Relaxed structures: amorphous Sb43Ag7Se50

A learned potential made each cell by melting and quenching, and DFT then relaxed it at 0 K.

A cell of the glass, with its volume free (7 Ag, 43 Sb and 50 Se atoms), relaxed in r2SCAN+rVV10:
100
Lattice="14.3863 0 0 0 14.3863 0 0 0 14.3863" pbc="T T T"
Se 12.072 2.487 0.02
Se 7.509 6.384 0.142
Sb 6.093 2.012 0.708
Se 13.588 6.249 0.733
Sb 1.1 3.335 1.073
Se 1.229 11.734 1.241
Ag 5.201 12.032 1.232
Se 7.096 14.003 1.234
Sb 9.457 5.08 1.262
Sb 4.403 7.748 1.348
Sb 9.142 9.007 1.252
Se 11.802 13.329 1.747
Sb 6.461 9.599 2.267
Sb 14.272 13.85 2.289
Se 3.108 2.229 2.364
Se 13.663 2.386 2.834
Sb 5.573 5.54 2.88
Se 9.338 7.049 3.005
Se 10.182 10.626 3.086
Se 1.44 5.705 3.173
Se 10.047 1.507 3.346
Sb 3.607 11.474 3.539
Sb 7.961 14.377 3.704
Sb 3.164 8.609 3.843
Sb 8.713 3.633 3.945
Se 6.536 2.159 4.007
Sb 3.308 4.221 4.14
Se 14.08 9.935 4.086
Se 11.698 4.905 4.217
Sb 11.734 8.902 4.312
Sb 5.913 7.899 4.571
Sb 14.16 4.152 4.668
Sb 13.713 12.36 4.883
Se 5.566 11.259 5.375
Sb 2.044 12.558 5.799
Se 13.045 1.556 5.867
Sb 1.299 1.731 6.132
Sb 8.541 9.91 6.055
Se 4.455 1.537 6.594
Sb 11.353 6.054 6.551
Se 13.86 6.676 6.578
Se 11.117 9.937 6.675
Sb 6.308 13.361 6.953
Ag 4.345 9.512 7.089
Sb 5.746 3.867 7.177
Se 8.195 7.654 7.337
Se 1.928 10.516 7.429
Ag 12.451 12.27 7.395
Se 10.756 14.318 7.539
Se 8.295 3.26 7.552
Se 4.566 6.805 7.644
Se 8.111 11.632 7.951
Se 1.521 3.411 8.129
Se 1.007 14.328 8.122
Sb 12.667 1.568 8.445
Sb 13.886 9.282 8.45
Se 11.647 4.184 8.486
Se 4.313 12.964 8.568
Sb 3.28 1.178 8.952
Ag 10.155 7.626 8.974
Sb 13.942 5.719 9.167
Se 7.349 0.12 9.483
Se 5.529 9.991 9.51
Sb 3.318 5.828 9.649
Se 5.13 3.713 9.711
Sb 6.72 7.649 9.714
Ag 1.648 11.998 9.73
Se 1.371 8.008 9.835
Se 13.422 11.46 9.773
Sb 9.737 13.528 9.796
Sb 8.151 2.722 10.132
Se 12.319 7.555 10.22
Se 10.431 1.475 10.849
Se 8.854 5.364 11.012
Ag 5.529 13.457 11.048
Sb 0.867 1.796 11.275
Se 8.582 8.851 11.326
Sb 3.733 9.586 11.528
Se 4.681 7.035 11.66
Sb 7.349 11.095 11.745
Se 14.157 4.124 11.773
Se 3.129 12.602 11.818
Sb 11.157 11.066 12.108
Sb 11.547 3.926 12.272
Se 12.44 13.37 12.295
Ag 3.099 2.916 12.407
Sb 6.924 4.742 12.606
Se 4.945 1.06 12.943
Sb 0.932 6.561 13.09
Sb 0.339 10.85 13.307
Se 5.568 10.187 13.431
Se 9.115 11.694 13.711
Se 8.293 2.782 13.771
Sb 11.403 6.449 13.752
Se 2.912 5.082 13.889
Sb 10.846 0.19 14.02
Sb 0.719 0.834 13.977
Se 2.004 8.889 14.02
Se 12.486 9.745 13.969
Sb 3.167 13.654 14.223

A cell of the glass, with its volume free (7 Ag, 43 Sb and 50 Se atoms), relaxed in r2SCAN+rVV10:
100
Lattice="14.3359 0 0 0 14.3359 0 0 0 14.3359" pbc="T T T"
Se 10.302 11.352 0.115
Sb 11.371 0.939 0.24
Sb 12.853 10.828 0.203
Se 8.989 3.303 0.294
Ag 2.92 3.612 0.449
Sb 3.622 12.074 1.143
Se 1.117 8.928 1.23
Sb 8.226 8.13 1.591
Se 12.698 13.571 1.703
Se 8.87 14.109 1.8
Sb 13.543 6.042 1.883
Sb 3.418 7.974 2.03
Sb 0.648 0.514 2.13
Sb 10.144 4.736 2.086
Se 4.944 14.056 2.16
Se 12.567 3.588 2.261
Se 10.733 8.522 2.29
Sb 7.506 1.888 2.521
Se 1.518 12.53 2.84
Se 3.064 2.684 2.93
Se 4.317 10.271 2.943
Se 5.705 5.186 3.089
Sb 7.433 10.991 3.062
Se 1.014 5.818 3.714
Se 9.234 3.213 4.026
Se 9.864 11.442 3.954
Sb 7.645 6.468 4.226
Sb 5.623 13.008 4.45
Se 0.074 1.175 4.639
Sb 3.628 4.471 4.612
Se 13.533 9.161 4.588
Se 6.913 9.021 4.827
Se 7.315 0.58 4.91
Sb 10.976 8.564 4.873
Ag 12.462 3.043 4.992
Se 11.444 5.95 5.112
Se 10.862 0.383 5.33
Sb 13.073 13.344 5.341
Sb 14.13 6.92 5.783
Sb 2.283 10.35 6.033
Sb 9.224 12.794 6.041
Se 4.917 2.672 6.152
Ag 9.219 4.771 6.332
Se 2.874 13.863 6.265
Se 2.336 7.8 6.638
Ag 8.682 9.135 6.723
Se 5.862 6.545 6.77
Se 4.76 10.576 6.915
Sb 0.953 3.51 7.22
Se 11.185 11.428 7.278
Sb 3.083 1.647 7.731
Se 11.697 2.995 7.671
Se 13.957 13.986 7.714
Se 9.367 6.952 8.037
Se 6.164 14.029 8.043
Se 7.907 3.206 8.074
Sb 5.498 4.528 8.119
Sb 10.128 0.961 8.333
Sb 3.949 12.598 8.347
Se 1.298 10.897 8.396
Se 12.994 8.581 8.45
Sb 11.887 6.259 8.681
Se 2.396 4.996 8.834
Sb 7.747 10.474 9.005
Sb 11.96 13.083 9.116
Sb 1.601 8.424 9.226
Sb 13.637 2.382 9.363
Se 4.157 7.852 10.052
Sb 7.474 13.143 10.071
Sb 8.519 3.782 10.56
Sb 8.782 7.398 10.613
Se 1.574 14.07 10.567
Se 13.806 4.675 10.716
Ag 12.616 9.738 10.749
Se 9.706 9.903 10.694
Se 10.264 1.83 10.852
Se 11.043 6.268 11.144
Sb 5.991 9.366 11.09
Sb 3.851 1.133 11.221
Sb 2.652 3.821 11.29
Sb 5.272 5.037 11.368
Sb 5.104 12.107 11.538
Se 6.528 2.72 11.855
Se 2.228 10.378 11.85
Se 13.172 12.089 12.234
Sb 1.333 12.714 12.723
Sb 10.193 13.339 12.691
Se 13.541 1.539 13.05
Sb 12.885 4.008 13.114
Sb 1.241 8.192 13.07
Se 12.93 8.507 13.107
Ag 8.441 9.753 13.157
Se 3.569 1.246 13.733
Se 9.365 7.248 13.746
Sb 7.646 14.138 13.827
Se 4.388 7.965 13.975
Sb 6.49 11.508 13.987
Sb 4.969 5.385 14.203
Se 0.732 5.117 14.267
Ag 7.587 5.45 14.301

A cell of the glass, with its volume free (7 Ag, 43 Sb and 50 Se atoms), relaxed in r2SCAN+rVV10:
100
Lattice="14.4897 0 0 0 14.4897 0 0 0 14.4897" pbc="T T T"
Se 4.529 4.262 0.232
Sb 8.845 5.12 0.154
Se 12.752 9.039 0.164
Sb 2.116 2.059 0.296
Se 7.182 1.479 0.506
Sb 10.989 11.714 1.441
Sb 0.762 12.214 1.441
Sb 12.77 1.053 1.466
Sb 0.659 4.359 1.547
Se 9.287 13.659 1.705
Sb 11.355 5.585 1.805
Sb 3.903 0.384 1.945
Se 3.287 7.507 2.125
Sb 5.944 3.058 2.154
Se 7.755 4.9 2.527
Se 10.037 7.701 2.596
Sb 13.122 9.001 2.745
Se 13.047 13.074 2.693
Se 0.957 10.13 3.04
Sb 3.054 5.032 3.092
Se 14.142 2.529 3.151
Se 13.745 6.49 3.197
Se 6.894 9.663 3.222
Sb 4.642 11.024 3.178
Se 2.172 13.437 3.251
Sb 9.867 2.768 3.396
Se 5.844 13.193 3.959
Sb 9.135 13.787 4.291
Se 7.748 1.507 4.381
Se 11.292 0.829 4.615
Se 3.345 2.413 4.754
Sb 5.504 7.954 4.768
Sb 10.82 7.594 5.105
Se 10.311 10.233 5.057
Sb 1.592 6.337 5.248
Se 10.541 4.406 5.253
Se 3.827 9.845 5.373
Ag 7.719 10.945 5.524
Sb 5.14 3.847 6.025
Ag 12.75 3.421 6.106
Sb 8.388 6.316 6.081
Sb 5.421 14.327 6.465
Se 0.579 4.358 6.578
Se 3.86 6.096 6.721
Se 2.999 13.57 6.741
Sb 1.931 1.607 6.921
Se 7.04 8.501 6.901
Sb 11.796 10.9 7.129
Sb 8.344 2.854 7.511
Se 6.876 12.421 7.602
Sb 10.018 0.481 7.858
Se 12.274 8.52 8.072
Se 12.162 1.925 8.292
Sb 13.866 14.324 8.41
Sb 3.92 3.006 8.557
Sb 9.337 5.332 8.655
Se 0.811 11.023 8.732
Se 9.774 11.186 8.718
Ag 5.617 7.524 8.843
Sb 5.313 10.783 8.994
Se 5.21 0.858 9.193
Sb 1.483 7.243 9.282
Sb 9.907 8.643 9.292
Ag 2.318 13.161 9.355
Sb 0.613 4.476 9.712
Se 6.991 5.399 9.753
Se 1.121 0.988 9.86
Sb 7.483 2.122 10.154
Se 9.092 0.071 10.253
Se 12.63 5.097 10.319
Se 12.371 13.423 10.294
Se 3.724 7.139 10.57
Se 7.054 9.601 10.612
Sb 13.52 11.084 10.601
Se 4.352 12.316 10.9
Ag 3.851 4.517 10.986
Se 0.099 8.084 11.323
Sb 2.514 10.336 11.262
Sb 12.15 2.78 11.418
Se 9.636 3.585 11.733
Se 10.765 8.869 11.726
Sb 9.766 11.253 12.222
Se 1.358 4.365 12.254
Ag 7.272 5.606 12.344
Se 0.788 11.969 12.332
Sb 3.541 0.957 12.472
Sb 5.512 3.082 12.567
Sb 6.31 10.162 13.157
Sb 0.576 6.561 13.46
Sb 12.188 6.275 13.637
Se 11.642 12.57 13.569
Se 12.528 3.548 13.94
Se 6.369 7.679 13.937
Se 3.227 9.823 13.901
Sb 3.753 7.209 14.042
Ag 0.614 9.673 14.005
Se 0.142 0.43 14.228
Sb 9.543 2.409 14.213
Se 4.097 13.499 14.237
Se 8.698 10.207 14.338

A cell of the glass, with its volume free (7 Ag, 43 Sb and 50 Se atoms), relaxed in r2SCAN+rVV10:
100
Lattice="14.4104 0 0 0 14.4104 0 0 0 14.4104" pbc="T T T"
Sb 3.618 4.294 0.232
Sb 0.684 0.649 0.267
Ag 6.793 8.144 0.393
Se 12.046 12.125 0.477
Se 1.115 7.484 0.621
Sb 12.918 7.98 0.578
Se 6.219 13.38 0.599
Se 13.993 3.868 0.847
Se 6.517 2.872 0.936
Sb 9.815 10.81 1.127
Se 3.05 0.639 1.388
Se 1.135 10.597 1.605
Sb 4.307 10.532 1.824
Ag 4.325 7.197 1.852
Sb 8.47 1.304 1.985
Se 6.965 10.118 2.066
Sb 12.59 5.556 2.19
Sb 0.035 12.664 2.674
Se 3.326 4.614 2.804
Se 11.235 14.391 2.839
Se 9.211 3.422 3.3
Se 6.872 6.346 3.418
Se 12.624 8.749 3.469
Sb 4.358 12.985 3.506
Sb 4.875 2.61 3.555
Se 3.614 8.838 3.703
Sb 10.257 11.992 3.758
Sb 0.125 6.997 3.852
Sb 9.42 7.203 3.886
Se 7.211 0.357 4.087
Se 1.913 12.8 4.548
Se 14.346 3 4.602
Sb 6.185 9.1 4.703
Sb 12.897 11.24 4.732
Sb 7.133 4.114 4.766
Sb 11.141 0.908 5.244
Se 9.168 9.503 5.155
Sb 11.874 4.184 5.356
Ag 0.801 0.685 5.539
Sb 5.498 11.748 5.877
Sb 8.813 13.649 5.872
Sb 3.318 2.14 6.064
Se 9.66 5.908 6.087
Se 13.357 6.317 6.135
Se 12.944 13.74 6.278
Se 2.666 6.235 6.478
Sb 2.917 10.798 6.785
Se 6.012 7.618 7.015
Sb 0.263 4.07 7.099
Ag 10.531 8.764 7.267
Se 5.218 0.89 7.375
Sb 4.151 4.447 7.557
Se 13.113 9.877 7.573
Se 12.213 3.442 7.817
Se 9.086 1.26 7.931
Se 2.212 12.957 8.098
Sb 7.073 3.001 8.195
Ag 8.432 6.801 8.291
Se 9.993 11.873 8.3
Sb 6.608 9.657 8.422
Sb 2.096 7.485 8.761
Sb 12.565 12.209 8.882
Se 1.211 1.915 8.987
Sb 4.643 12.985 8.99
Se 4.12 10.129 9.171
Se 11.14 7.363 9.433
Se 8.9 4.463 9.6
Se 0.613 5.514 9.689
Sb 9.018 13.878 9.829
Sb 13.29 8.671 9.953
Sb 2.789 4.077 10.106
Se 3.991 6.651 10.252
Se 7.259 8.048 10.379
Se 5.886 2.471 10.461
Se 11.422 14.404 10.534
Sb 14.142 1.454 11.021
Sb 9.3 9.519 11.168
Se 12.363 10.777 11.223
Se 12.53 3.538 11.331
Se 4.064 13.777 11.409
Sb 7.599 3.966 11.805
Sb 7.356 11.62 11.804
Se 1.974 10.083 11.938
Sb 10.541 6.123 12.103
Se 8.896 1.762 12.299
Se 12.98 6.904 12.543
Ag 3.289 7.961 12.601
Se 1.604 2.162 12.726
Se 5.546 10.086 12.779
Ag 11.496 13.33 12.778
Se 0.648 13.123 12.891
Sb 3.527 11.839 13.09
Sb 11.25 2.492 13.351
Se 9.313 8.123 13.42
Sb 1.063 5.267 13.607
Sb 14.255 10.7 13.644
Se 4.981 6.428 13.861
Sb 5.04 1.162 14.036
Sb 8.652 13.015 13.999
Se 10.221 4.645 14.344

A cell of the glass, with its volume free (7 Ag, 43 Sb and 50 Se atoms), relaxed in r2SCAN+rVV10:
100
Lattice="14.3322 0 0 0 14.3322 0 0 0 14.3322" pbc="T T T"
Se 0.348 7.864 0.024
Se 13.981 11.197 0.047
Sb 11.35 13.641 0.215
Sb 3.747 6.034 0.281
Sb 11.372 10.765 0.482
Se 3.063 2.401 0.915
Se 12.494 2.448 1.068
Se 6.705 2.675 1.057
Se 7.681 6.485 1.118
Sb 6.685 8.758 1.082
Sb 9.302 2.469 1.293
Se 9.201 14.236 1.554
Sb 0.094 0.827 1.706
Ag 13.787 4.596 2.043
Se 8.605 10.231 2.091
Sb 4.436 0.567 2.181
Ag 13.58 7.423 2.32
Sb 10.276 6.352 2.627
Sb 0.146 11.524 2.575
Sb 2.385 7.139 2.672
Se 2.982 9.69 2.653
Se 12.891 13.566 3.133
Se 12.708 9.784 3.392
Se 0.905 2.685 3.473
Se 4.644 6.107 3.708
Se 2.546 13.616 3.658
Se 9.424 2.689 3.99
Sb 9.761 8.914 4.048
Se 12.525 5.776 4.07
Sb 5.278 9.186 4.117
Se 5.073 2.134 4.186
Sb 8.063 5.352 4.31
Sb 7.855 0.672 4.516
Se 5.889 11.776 4.461
Sb 13.127 2.436 5.021
Ag 2.266 11.071 4.951
Se 9.837 13.14 5.076
Sb 3.669 4.217 5.235
Se 7.635 7.92 5.312
Sb 14.049 8.514 5.472
Sb 2.474 0.91 5.767
Sb 7.941 11.388 6.022
Se 14.185 0.378 6.294
Se 0.02 10.983 6.382
Se 4.017 9.457 6.471
Se 11.723 7.991 6.588
Se 5.684 4.229 6.742
Se 9.151 4.809 6.662
Se 13.948 4.055 6.944
Se 7.429 1.202 6.999
Ag 11.691 5.338 7.095
Sb 3.093 7.074 7.051
Se 3.67 13.319 7.122
Sb 11.132 13.581 7.401
Se 10.958 1.884 7.695
Sb 11.108 10.166 7.925
Sb 7.577 6.437 7.976
Sb 6.919 13.197 8.011
Se 0.762 7.606 8.058
Sb 13.525 2.064 8.686
Se 2.395 2.34 8.71
Sb 1.16 10.385 8.698
Se 7.085 9.933 8.994
Se 9.301 12.872 9.091
Se 0.689 13.175 9.234
Sb 4.915 3.695 9.442
Se 4.163 6.892 9.388
Sb 9.205 8.511 9.391
Sb 3.328 0.076 9.514
Ag 9.202 2.563 9.612
Se 5.862 1.284 9.888
Sb 11.137 5.59 9.904
Se 7.527 4.649 9.972
Sb 12.958 10.26 10.202
Se 12.705 3.714 10.707
Se 11.965 0.031 10.889
Sb 13.125 7.46 10.941
Sb 2.14 7.764 11.015
Se 4.294 11.111 11.037
Sb 5.838 8.978 11.187
Sb 1.494 4.968 11.288
Sb 14.212 13.254 11.705
Se 3.869 4.141 12.086
Ag 9.443 8.304 12.203
Sb 9.72 13.437 12.18
Se 0.64 1.459 12.287
Se 9.186 1.911 12.307
Se 10.651 10.734 12.308
Sb 9.493 5.576 12.358
Ag 12.137 2.002 12.813
Sb 3.224 1.283 12.863
Sb 6.55 1.684 12.898
Se 7.43 9.884 13.084
Se 3.632 8.221 13.187
Se 6.775 13.453 13.446
Sb 11.873 7.688 13.549
Sb 4.779 11.743 13.53
Se 11.659 5.154 13.789
Se 2.695 13.194 13.976
Sb 0.96 5.347 14.133

A cell of the glass, with its volume free (7 Ag, 43 Sb and 50 Se atoms), relaxed in r2SCAN+rVV10:
100
Lattice="14.3923 0 0 0 14.3923 0 0 0 14.3923" pbc="T T T"
Se 11.465 5.729 0.053
Se 2.454 9.485 0.287
Sb 5.377 12.351 0.488
Se 10.79 0.227 0.741
Sb 13.908 6.292 0.71
Se 4.832 6.437 0.723
Ag 7.459 6.75 0.676
Sb 9.123 11.57 0.705
Sb 1.107 12.294 0.732
Sb 3.555 1.454 0.757
Se 7.293 9.611 0.913
Se 5.882 2.494 1.245
Se 7.519 13.49 1.369
Se 0.242 0.298 1.462
Sb 11.698 3.097 1.734
Sb 3.981 8.773 2.223
Sb 8.867 3.393 2.258
Se 3.969 13.92 2.494
Sb 12.509 13.872 2.692
Se 8.47 5.832 2.902
Sb 10.098 8.479 2.918
Se 13.147 5.093 3.005
Se 10.352 11.204 2.996
Se 2.215 6.959 3.146
Sb 0.617 10.799 3.188
Se 2.852 3.317 3.297
Sb 7.233 8.832 3.42
Sb 4.273 5.428 3.75
Se 3.121 10.859 3.763
Sb 0.268 3.017 3.863
Se 11.929 1.687 4.022
Se 6.524 11.052 4.445
Se 7.927 0.665 4.568
Sb 5.229 0.785 4.684
Ag 8.732 12.48 4.833
Se 0.229 12.819 4.817
Ag 1.292 7.227 5.637
Sb 10.503 7.672 5.671
Se 13.124 8.185 5.929
Sb 12.391 11.362 5.854
Sb 4.407 8.358 6.013
Ag 2.589 12.473 5.965
Se 9.943 3.902 6.17
Sb 0.274 4.538 6.283
Se 4.985 13.285 6.27
Se 3.889 5.753 6.405
Se 6.231 3.132 6.52
Se 10.824 13.438 6.482
Se 9.857 10.005 6.571
Sb 8.454 1.812 6.909
Sb 2.023 9.584 6.953
Ag 7.153 10.64 6.967
Sb 2.221 2.53 7.189
Sb 7.553 6.554 7.324
Sb 12.197 3.499 7.556
Se 0.257 0.837 7.732
Se 6.007 8.516 8.118
Se 13.413 11.328 8.233
Sb 12.99 8.593 8.542
Se 7.806 12.749 8.486
Sb 1.802 13.212 8.564
Sb 6.012 4.535 8.738
Se 12.483 5.66 8.929
Se 3.838 0.448 8.967
Ag 10.317 9.407 9.012
Sb 10.451 12.656 8.978
Sb 1.364 7.957 9.177
Se 11.248 0.815 9.36
Se 2.194 3.894 9.367
Se 9.133 6.944 9.35
Se 4.386 11.151 9.421
Ag 13.723 1.99 9.996
Se 8.061 3.534 10.03
Sb 6.088 12.824 10.546
Sb 3.309 2.121 10.916
Sb 7.802 8.627 10.996
Se 1.127 9.725 11.121
Sb 6.644 1.696 11.348
Se 4.42 7.681 11.426
Se 9.878 10.224 11.447
Sb 11.545 5.362 11.548
Sb 1.33 12.84 11.499
Sb 10.456 1.832 11.634
Se 13.887 4.216 11.567
Se 1.1 1.043 11.838
Se 12.738 7.702 11.84
Sb 3.689 10.193 11.8
Sb 12.86 12.576 12.033
Se 8.58 0.139 12.143
Se 6.607 11.212 12.555
Se 8.775 6.946 12.786
Se 2.794 4.123 13.211
Se 4.5 14.235 13.218
Sb 12.578 0.794 13.328
Sb 6.439 3.755 13.448
Sb 2.912 6.899 13.448
Sb 10.804 8.52 13.4
Se 8.962 3.588 14.018
Sb 0.365 3.669 13.99
Se 13.19 11.318 14.289
